Crystal record: Sr2Sc2O2S3 (C2/m)

This crystal was built from Sr2Bi2O2S3 (C2/m; itself a constructed crystal) by replacing Bi by Sc.

How was it computed?
Our DFT code relaxed the cell in r2SCAN, with our DFT code's soft PAW datasets, plane waves to 500 eV, Gaussian smearing of 0.02 eV. That geometry also served for the hybrid HSE06 (our DFT code). A copy was also relaxed with PBEsol (our DFT code).

Computing times, on virtual CPUs of a shared AMD EPYC server
Method | k-points | One run
r2SCAN (our DFT code) | 6×6×6 | 90 s on 1 CPU
PBEsol (our DFT code) | 6×6×6 | 64 s on 1 CPU
TASK (GPAW) | 6×6×6 | not given
HSE06 (our DFT code) | 4×4×4 | 62 s on 2 CPUs
DD-r2SCANH+SOC (our DFT code) | 4×4×4 | 2.7 min on 6 CPUs
One run is the wall time to compute the 9-atom cell from scratch, at fixed geometry with those k-points, plus any analysis of its bands, orbitals and charges, which differs between methods. One run of DD-r2SCANH+SOC (our DFT code) leaves out the run for its permittivity.

The formation energy's elemental references include the S8 molecule.

Where are the atoms?
The crystal is monoclinic (C2/m). Its primitive cell in fractional coordinates:
a, b, c = 3.816, 6.553, 7.764 Å; α, β, γ = 77.5°, 104.23°, 106.93°
O 0.6917 0.0448 0.3385
O 0.3083 0.9552 0.6615
S 0 0 0
S 0.6457 0.5126 0.7789
S 0.3543 0.4874 0.2211
Sr 0.9072 0.1982 0.6162
Sr 0.0928 0.8018 0.3838
Sc 0.6828 0.2422 0.1234
Sc 0.3172 0.7578 0.8766

What does the calculation predict?
Band gap (eV): r2SCAN gives 2.27, HSE06 gives 2.99, PBEsol gives 1.75
Formation energy (eV/atom): r2SCAN gives −2.808, PBEsol gives −2.577
Volume per atom (Å³): r2SCAN gives 19.76, PBEsol gives 19.16
Mean static permittivity: r2SCAN gives 15.1, PBEsol gives 15.9
Bulk modulus (GPa): PBEsol gives 58
Harmonic-mean electron mass (m_e): r2SCAN gives 0.779, PBEsol gives 0.724

In r2SCAN the gap is indirect; the valence edge is mainly S p; the conduction edge is mainly Sc d.

What is known of its stability?
At 0 K, r2SCAN finds no imaginary vibration at the zone centre.